Relaxed surfaces of Ba8SeW7N24 (P1)

Miller indices refer to the conventional cell with roughly a = 9.5 Å, b = 9.7 Å, c = 9.7 Å, alpha = 72.7°, beta = 114.9°, gamma = 73.0°. A slab's termination, or an adsorbate's site, needn't be the most stable one. Unless it was free, the lattice is the bulk crystal's, which may come from another functional.

A (100) slab (16 Ba, 48 N, 2 Se and 14 W atoms), relaxed in r2SCAN with the first 36 atoms held:
80
Lattice="9.591 0 0 -2.8911 9.183 0 0 0 30.896" pbc="T T F"
Ba -0.223 1.693 12.794
N 1.059 4.394 12.796
Ba 3.163 6.224 12.771
N 4.406 8.99 12.829
N 4.487 0.533 12.925
N 7.83 5.083 12.906
W 6.322 3.906 13.165
W 0.126 8.51 13.222
W 6.13 0.526 13.945
W -0.116 5.126 13.905
N 6.761 2.33 14.168
N 0.551 6.908 14.196
Ba 6.459 7.372 14.229
N 1.931 0.225 14.299
Ba 3.072 2.796 14.256
N 5.262 4.806 14.256
N 3.756 7.237 15.273
N -0.153 3.934 15.361
N 3.214 8.406 15.363
N 0.308 2.675 15.533
N 4.434 1.775 16.58
Ba 6.583 3.813 16.631
N -1.868 6.357 16.581
Ba 0.358 8.383 16.678
N 6.267 8.848 16.738
N 3.013 4.358 16.832
W 0.247 1.475 16.984
Se 3.54 6.1 17.077
W 3.416 2.687 17.719
W 6.672 7.251 17.695
N 1.884 1.532 17.986
N 5.132 6.07 18.003
Ba 6.542 0.309 18.084
N 8.658 2.216 18.07
Ba 0.299 4.929 18.091
N 2.37 6.877 18.05
N 2.378 7.936 8.221
Ba 5.698 4.563 8.974
N 2.599 4.839 9.031
Se -0.406 2.119 9.077
N 3.856 2.184 9.104
N 7.324 6.96 9.105
Ba 0.012 8.785 9.064
W 2.799 6.729 9.452
N 8.707 0.452 9.581
N 7.852 3.051 9.679
W 2.741 3.23 10.004
W 6.193 7.887 10.114
N 4.589 6.873 10.228
Ba 6.049 0.912 10.34
N 1.013 2.434 10.305
Ba -0.356 5.299 10.497
N 1.626 7.158 10.774
N 3.82 3.61 11.577
N 5.167 3.571 11.71
N -2.386 8.193 11.726
N -1.053 8.138 11.798
N 4.532 2.989 19.184
N -1.784 7.552 19.176
N -0.44 7.525 19.287
N 5.827 2.842 19.504
N 5.196 8.803 20.222
Ba 0.547 1.26 20.328
Ba 3.622 5.699 20.542
N 2.196 8.913 20.646
N -0.906 3.97 20.772
W 0.592 7.925 20.829
W 6.867 3.285 21.025
N 0.978 6.193 21.534
W 3.937 9.084 21.499
N 1.882 3.456 21.61
N 5.805 4.459 21.811
W 0.468 4.464 21.949
Ba 6.71 7.062 21.883
N -0.501 8.878 21.854
N 6.851 1.745 22.138
Ba 4.038 1.928 22.213
N 4.322 7.781 22.648
N 0.144 4.436 23.95
N -0.093 4.383 25.055

A (-111) slab (16 Ba, 48 N, 2 Se and 14 W atoms), relaxed in r2SCAN with the first 28 atoms held:
80
Lattice="10.3271 0 0 0.0367 11.3672 0 0 0 27.3242" pbc="T T F"
Ba 2.565 4.434 11.948
Ba 7.837 10.001 11.915
Ba 2.644 10.089 11.916
Ba 7.836 4.326 11.965
N 0.142 0.432 12.728
N 0.205 6.212 12.696
N 5.387 8.229 12.711
N 5.314 2.632 12.775
N 4.49 3.26 13.547
N 9.919 5.441 13.627
N 4.766 8.976 13.65
N 9.924 11.077 13.698
Ba 7.515 1.49 14.396
Ba 2.296 1.564 14.399
Ba 7.551 7.151 14.386
Ba 2.36 7.257 14.388
N 7.158 4.359 14.747
N 1.958 4.344 14.82
N 7.138 10.071 14.819
N 2.001 10.007 14.856
Se 5.493 4.302 15.128
W 0.218 4.452 15.11
W 5.398 9.98 15.114
W 0.258 10.099 15.17
N 4.838 0.476 15.331
N 9.993 2.614 15.323
N 10.039 8.26 15.322
N 4.913 6.022 15.407
N 0.149 3.371 7.95
N 5.432 5.184 7.973
N 4.921 11.204 8.184
Ba 2.535 1.146 8.521
Ba 7.566 1.186 8.568
Ba 2.577 7.41 8.554
Ba 7.282 7.072 8.712
N 1.976 9.936 9.103
N 2.719 4.396 9.187
N 7.277 9.901 9.182
W 0.757 4.257 9.308
W 4.677 4.394 9.341
Se 0.275 9.873 9.368
N 0.042 6.082 9.503
W 5.504 10.106 9.461
N 4.883 8.225 9.572
N 10.127 0.287 9.7
N 5.371 2.642 9.655
N 0.364 3.206 10.86
N 5.244 5.425 10.875
N 0.157 8.938 11.033
W 9.976 7.089 11.112
N 5.452 11.109 11.131
W 9.952 1.423 11.209
W 4.881 1.571 11.212
W 4.733 7.26 11.217
N 3.124 1.495 11.302
N 8.196 7.081 11.27
N 8.19 1.66 11.371
N 2.983 7.192 11.467
N 5.315 3.439 16.716
N 10.249 5.512 16.69
N 5.142 8.934 16.71
N 0.14 11.029 16.835
W 4.666 1.555 16.89
W 9.85 1.57 16.939
N 2.856 1.667 16.995
W 4.631 7.129 16.991
W 9.856 7.333 16.966
N 8.048 1.456 17.05
N 2.894 7.16 17.225
N 8.146 7.357 17.324
Ba 7.854 4.106 17.728
Ba 2.246 4.064 17.814
Ba 2.729 10.405 17.767
Ba 7.381 10.446 17.853
N 5.139 0.512 18.264
N 10.323 2.678 18.259
N 5.345 6.106 18.537
N 0.324 8.045 18.7
N 5.786 5.643 19.489
N 0.814 8.591 19.57
